Relaxed structures: Si/Ge0.96875Sn0.03125 on Si0.9375Ge0.0625(110)

Each layer is strained to the substrate's lattice, and an alloy is one quasirandom cell.

Bulk Ge0.96875Sn0.03125, strained in its (110) plane (Ge0.96875Sn0.03125), relaxed in r2SCAN+rVV10:
{"group": "Pmm2", "cell": {"a": 7.7, "b": 8.222, "c": 10.89}, "sites": [["Ge", "1a", 0, 0, 0.8775], ["Ge", "1b", 0, 0.5, 0.377], ["Ge", "1b", 0, 0.5, 0.8773], ["Ge", "1c", 0.5, 0, 0.3766], ["Ge", "1c", 0.5, 0, 0.8771], ["Ge", "1d", 0.5, 0.5, 0.3777], ["Ge", "1d", 0.5, 0.5, 0.8783], ["Ge", "2e", 0.2498, 0, 0.7475], ["Ge", "2e", 0.2602, 0, 0.2403], ["Ge", "2f", 0.2506, 0.5, 0.2476], ["Ge", "2f", 0.2524, 0.5, 0.7497], ["Ge", "2g", 0, 0.2501, 0.9974], ["Ge", "2g", 0, 0.2618, 0.5045], ["Ge", "2h", 0.5, 0.2498, 0.4972], ["Ge", "2h", 0.5, 0.2515, 0.9954], ["Ge", "4i", 0.2518, 0.2517, 0.1253], ["Ge", "4i", 0.2524, 0.252, 0.6296], ["Sn", "1a", 0, 0, 0.3794]]}

A superlattice of the two layers (62 Ge, 64 Si and 2 Sn atoms), relaxed in r2SCAN:
128
Lattice="7.7004 0 0 0 10.89 0 0 0 31.785" pbc="T T T"
Si 0 0.025 1.004
Si 1.906 4.069 0.997
Si 5.794 4.069 0.997
Si 0 5.436 0.974
Si 1.909 9.571 0.989
Si 5.791 9.571 0.989
Si 3.85 10.884 0.971
Si 3.85 5.348 1.101
Si 0 1.362 2.923
Si 3.85 1.365 2.882
Si 1.916 2.705 2.903
Si 5.785 2.705 2.903
Si 0 6.81 2.88
Si 3.85 6.81 2.921
Si 1.924 8.163 2.877
Si 5.776 8.163 2.877
Si 1.927 4.089 4.806
Si 5.773 4.089 4.806
Si 0 5.443 4.8
Si 3.85 5.449 4.832
Si 1.929 9.52 4.802
Si 5.772 9.52 4.802
Si 0 10.869 4.816
Si 3.85 10.883 4.798
Si 0 1.357 6.723
Si 3.85 1.359 6.716
Si 1.925 2.718 6.72
Si 5.776 2.718 6.72
Si 0 6.805 6.72
Si 3.85 6.805 6.743
Si 1.926 8.161 6.723
Si 5.774 8.161 6.723
Si 1.924 4.08 8.639
Si 5.776 4.08 8.639
Si 0 5.439 8.638
Si 3.85 5.436 8.648
Si 1.925 9.528 8.638
Si 5.776 9.528 8.638
Si 0 10.886 8.64
Si 3.85 10.886 8.637
Si 0 1.359 10.555
Si 3.85 1.36 10.556
Si 1.924 2.715 10.555
Si 5.776 2.715 10.555
Si 0 6.805 10.556
Si 3.85 6.805 10.556
Si 1.925 8.162 10.555
Si 5.775 8.162 10.555
Si 1.924 4.084 12.469
Si 5.776 4.084 12.469
Si 0 5.436 12.472
Si 3.85 5.432 12.461
Si 1.925 9.532 12.47
Si 5.776 9.532 12.47
Si 0 10.882 12.468
Si 3.85 10.883 12.472
Si 3.85 6.818 14.349
Si 0 1.371 14.367
Si 3.85 1.371 14.376
Si 1.925 2.706 14.372
Si 5.776 2.706 14.372
Si 0 6.818 14.373
Si 1.926 8.15 14.369
Si 5.774 8.15 14.369
Ge 0 0.016 16.33
Ge 1.927 4.052 16.345
Ge 5.773 4.052 16.345
Ge 3.85 5.487 16.317
Ge 1.929 9.483 16.35
Ge 5.771 9.483 16.35
Ge 3.85 0.032 16.357
Ge 0 5.482 16.353
Ge 0 1.325 18.367
Ge 3.85 1.335 18.414
Ge 1.914 2.74 18.39
Ge 5.786 2.74 18.39
Ge 0 6.776 18.416
Ge 3.85 6.78 18.364
Ge 1.922 8.198 18.417
Ge 5.778 8.198 18.417
Ge 3.85 5.39 20.331
Ge 0 0.072 20.438
Ge 1.904 4.028 20.445
Ge 5.797 4.028 20.445
Ge 3.85 0.034 20.471
Ge 0 5.477 20.471
Ge 1.907 9.535 20.453
Ge 5.793 9.535 20.453
Ge 0 1.344 22.52
Ge 3.85 1.336 22.529
Ge 1.928 2.755 22.525
Ge 5.772 2.755 22.525
Ge 0 6.792 22.525
Sn 3.85 6.755 22.494
Ge 1.847 8.278 22.521
Ge 5.853 8.278 22.521
Ge 3.85 0.032 24.588
Ge 0 0.053 24.592
Ge 1.908 4.039 24.599
Ge 5.793 4.039 24.599
Ge 0 5.481 24.582
Ge 1.912 9.525 24.597
Ge 5.788 9.525 24.597
Ge 3.85 5.407 24.667
Ge 0 1.327 26.643
Ge 3.85 1.34 26.643
Ge 1.907 2.733 26.644
Ge 5.794 2.733 26.644
Ge 0 6.779 26.642
Ge 3.85 6.787 26.639
Ge 1.92 8.199 26.643
Ge 5.78 8.199 26.643
Ge 3.85 5.41 28.613
Ge 3.85 0.034 28.7
Ge 0 0.057 28.695
Ge 1.907 4.036 28.689
Ge 5.793 4.036 28.689
Ge 0 5.484 28.704
Ge 1.911 9.523 28.689
Ge 5.789 9.523 28.689
Ge 0 1.332 30.778
Ge 3.85 1.326 30.768
Ge 1.927 2.765 30.773
Ge 5.773 2.765 30.773
Ge 0 6.78 30.773
Sn 3.85 6.754 30.789
Ge 1.844 8.289 30.774
Ge 5.856 8.289 30.774
